Crystal record: Be6CdHgS8 (F-43m)

Be6CdHgS8 was derived from Mg3HgS4 (P-43m; itself a constructed crystal) by replacing Mg by Be, then replacing 50% of the Hg by Cd in an ordered pattern.

Structure relaxed by HSE06 in the program VASP. Relaxed separately: r2SCAN (VASP) and the machine-learned potential PET-MAD-S 1.6.

Computing times, on virtual CPUs of a shared Intel Xeon server
Method | k-points | One run
HSE06 (VASP) | 3×3×3 | not given
r2SCAN (VASP) | 5×5×5 | not given
GLLB-SC (GPAW) | 5×5×5 | 1.9 min on 2 CPUs
MVS (VASP) | 5×5×5 | not given
SCAN0 (VASP) | 2×2×2 | not given
PET-MAD-S 1.6 | n/a | under 1 s on 1 CPU
One run is the wall time to compute the 16-atom cell from scratch, at fixed geometry with those k-points, plus any analysis of its bands, orbitals and charges, which differs between methods. Semilocal runs correct the energies, forces and stresses of HSE06 (VASP) and SCAN0 (VASP) for a coarse k-mesh, and a single run's time leaves them out.

Spin-orbit coupling is left out of the properties listed below, though the crystal holds Hg. The formation energy's elemental references include the S8 molecule.

The crystal is cubic (F-43m). Its primitive cell in extended XYZ format, in Å:
16
Lattice="5.1291 0 5.1291 0 5.1291 5.1291 -5.1291 -5.1291 0" pbc="T T T"
Be -5.126 -2.565 2.565
Be -0.003 -2.565 2.565
Be -2.565 -5.126 2.565
Be -2.565 -0.003 2.565
Be -2.565 -2.565 0.003
Be -2.565 -2.565 5.126
S -3.722 -3.722 1.407
S 1.415 1.415 6.544
S -3.722 -1.407 3.722
S 1.415 -1.415 3.715
S -1.407 -1.407 1.407
S -1.415 -1.415 6.544
S -1.407 -3.722 3.722
S -1.415 1.415 3.715
Cd 0 0 0
Hg 0 0 5.129

Band gap (eV): HSE06 gives 3.61, r2SCAN gives 2.88
Formation energy (eV/atom): HSE06 gives −0.886, r2SCAN gives −0.936, PET-MAD-S 1.6 gives −0.975
Volume per atom (Å³): HSE06 gives 16.87, r2SCAN gives 17.02, PET-MAD-S 1.6 gives 16.99
Bulk modulus (GPa): PET-MAD-S 1.6 gives 85

In HSE06 the gap is direct in this ordered cell; the valence edge is mainly S p; the conduction edge is mainly Hg s and S p. SCAN0 typically makes a semiconductor's gap 0.7 eV too wide. The hybrid SCAN0 in the program VASP disagrees on the band gap, giving 4.55 eV.

At 0 K, PET-MAD-S 1.6 finds no imaginary vibration at the zone centre.